Relaxed structures: Pm-3m SrTiO3(110) on P21/c LaTaO4(001)

2 cells of SrTiO3(110) on 1 of LaTaO4(001), with [1-10] along [010]; the film is strained by +0.8% and −2.4% in the plane and +0.6% along its normal. The learned potential PET-MAD placed the film on the substrate, for up to three pairs of terminations. DFT then relaxed up to 6 Å on each side of the interface, with the rest of the substrate held and the rest of the film rigid, and the same atoms of each slab alone.

The interface (10 La, 82 O, 14 Sr, 10 Ta and 14 Ti atoms), relaxed in r2SCAN+rVV10:
130
Lattice="5.5612 0 0 0 7.6174 0 0 0 51.84" pbc="T T F"
O 4.674 6.213 6.694
La 1.226 5.047 7.072
O 2.657 2.759 7.255
O 0.158 3.07 7.554
O 2.252 7.516 7.631
Ta 1.396 1.602 7.988
Ta 4.119 6.748 8.37
O 5.136 0.768 8.495
O 2.813 5.225 8.76
O 5.516 5.518 9.015
La 4.088 3.267 9.245
O 1.989 1.871 9.726
O 3.739 7.113 10.51
La 1.544 5.932 10.812
O 0.052 3.439 11.099
O 2.677 3.899 11.364
O 0.508 0.638 11.694
Ta 1.48 2.319 11.679
O 3.252 1.579 12.302
Ta 4.26 7.521 12.372
O 5.469 5.933 12.616
O 2.836 6.33 12.855
La 4.29 3.959 13.167
O 0.921 2.684 13.505
O 4.64 0.298 14.298
La 1.271 6.64 14.636
O 2.725 4.269 14.947
O 0.092 4.666 15.187
Ta 1.301 3.078 15.43
O 2.31 1.403 15.5
O 5.09 2.352 16.124
Ta 4.082 0.676 16.194
O 2.873 6.706 16.438
O 5.506 7.103 16.677
La 4.052 4.732 16.989
O 1.86 3.456 17.327
O 3.702 1.071 18.12
La 1.509 7.413 18.458
O 0.056 5.042 18.77
O 2.689 5.439 19.009
O 0.471 2.175 19.323
Ta 1.479 3.851 19.252
Ta 4.256 1.44 19.995
O 3.274 3.122 19.954
O 5.46 7.482 20.251
O 2.823 0.284 20.508
La 4.306 5.473 20.803
O 0.928 4.228 21.123
O 4.653 1.796 21.982
La 1.277 0.547 22.308
O 2.701 5.827 22.573
O 0.053 6.229 22.802
Ta 1.285 4.617 23.129
O 2.308 2.968 23.185
O 5.045 3.898 23.697
Ta 4.113 2.172 23.815
O 2.904 0.65 24.07
O 5.503 1.051 24.477
La 3.99 6.135 24.528
O 1.708 5.094 24.931
O 3.667 2.907 25.792
Sr 1.673 1.443 26.101
O 3.06 7.189 26.533
O 4.739 5.222 27.051
Ti 4.462 3.284 27.417
Sr 1.759 5.225 27.37
O 4.973 1.375 27.544
Ti 4.456 7.195 27.666
O 3.157 3.361 28.63
O 0.601 6.904 28.728
O 0.4 3.473 28.762
O 3.451 7.061 29.126
Ti 1.706 3.296 30.139
O 1.779 1.399 30.188
Ti 1.746 7.111 30.192
Sr 4.551 1.431 30.267
O 1.912 5.179 30.288
Sr 4.559 5.168 30.298
O 3.249 3.251 31.527
O 0.354 7.097 31.524
O 0.431 3.296 31.565
O 3.124 7.14 31.695
Sr 1.776 1.389 32.969
O 4.557 1.389 32.969
Ti 4.557 3.293 32.969
Sr 1.776 5.198 32.969
O 4.557 5.198 32.969
Ti 4.557 7.102 32.969
O 0.386 3.293 34.357
O 3.166 3.293 34.357
O 0.386 7.102 34.357
O 3.166 7.102 34.357
O 1.776 1.389 35.745
Sr 4.557 1.389 35.745
Ti 1.776 3.293 35.745
O 1.776 5.198 35.745
Sr 4.557 5.198 35.745
Ti 1.776 7.102 35.745
O 0.386 3.293 37.133
O 3.166 3.293 37.133
O 0.386 7.102 37.133
O 3.166 7.102 37.133
Sr 1.776 1.389 38.522
O 4.557 1.389 38.522
Ti 4.557 3.293 38.522
Sr 1.776 5.198 38.522
O 4.557 5.198 38.522
Ti 4.557 7.102 38.522
O 0.386 3.293 39.91
O 3.166 3.293 39.91
O 0.386 7.102 39.91
O 3.166 7.102 39.91
O 1.81 1.39 41.306
Sr 4.508 1.389 41.269
Ti 1.695 3.295 41.308
O 1.81 5.199 41.306
Sr 4.508 5.197 41.269
Ti 1.695 7.103 41.308
O 3.301 3.293 42.586
O 3.301 7.101 42.586
O 0.506 3.296 42.76
O 0.506 7.104 42.76
Sr 1.648 1.391 44.039
Sr 1.648 5.2 44.039
Ti 4.233 3.295 44.145
Ti 4.233 7.103 44.145
O 4.726 1.391 44.313
O 4.726 5.2 44.313
O 2.817 3.294 45.155
O 2.817 7.103 45.155

The strained slab of Pm-3m SrTiO3(110) alone (42 O, 14 Sr and 14 Ti atoms), relaxed in r2SCAN+rVV10:
70
Lattice="5.5612 0 0 0 7.6174 0 0 0 32" pbc="T T F"
O 2.842 3.282 6.607
O 2.842 7.091 6.607
O 4.737 1.378 7.458
O 4.737 5.187 7.458
Ti 4.257 3.282 7.617
Ti 4.257 7.091 7.617
Sr 1.667 1.378 7.694
Sr 1.667 5.186 7.694
O 0.527 3.282 8.964
O 0.527 7.091 8.964
O 3.324 3.282 9.18
O 3.324 7.091 9.18
O 1.819 1.378 10.434
Ti 1.701 3.282 10.432
O 1.819 5.186 10.434
Ti 1.701 7.091 10.432
Sr 4.519 1.378 10.474
Sr 4.519 5.186 10.474
O 0.364 3.282 11.793
O 0.364 7.09 11.793
O 3.15 3.282 11.871
O 3.15 7.09 11.871
Sr 1.751 1.377 13.218
O 4.532 1.377 13.218
Ti 4.532 3.282 13.218
Sr 1.751 5.186 13.218
O 4.532 5.186 13.218
Ti 4.532 7.09 13.218
O 0.361 3.282 14.606
O 3.142 3.282 14.606
O 0.361 7.09 14.606
O 3.142 7.09 14.606
O 1.751 1.377 15.994
Sr 4.532 1.377 15.994
Ti 1.751 3.282 15.994
O 1.751 5.186 15.994
Sr 4.532 5.186 15.994
Ti 1.751 7.09 15.994
O 0.361 3.282 17.383
O 3.142 3.282 17.383
O 0.361 7.09 17.383
O 3.142 7.09 17.383
Sr 1.751 1.377 18.77
O 4.532 1.377 18.77
Ti 4.532 3.282 18.77
Sr 1.751 5.186 18.77
O 4.532 5.186 18.77
Ti 4.532 7.09 18.77
O 0.361 3.282 20.159
O 3.142 3.282 20.159
O 0.361 7.09 20.159
O 3.142 7.09 20.159
Sr 4.483 1.377 21.517
Sr 4.483 5.186 21.517
O 1.785 1.378 21.555
Ti 1.67 3.283 21.557
O 1.785 5.187 21.555
Ti 1.67 7.092 21.557
O 3.277 3.281 22.834
O 3.277 7.09 22.834
O 0.481 3.284 23.009
O 0.481 7.092 23.009
Sr 1.624 1.379 24.288
Sr 1.624 5.188 24.288
Ti 4.208 3.283 24.394
Ti 4.208 7.091 24.394
O 4.702 1.379 24.562
O 4.702 5.188 24.562
O 2.793 3.283 25.404
O 2.793 7.091 25.404
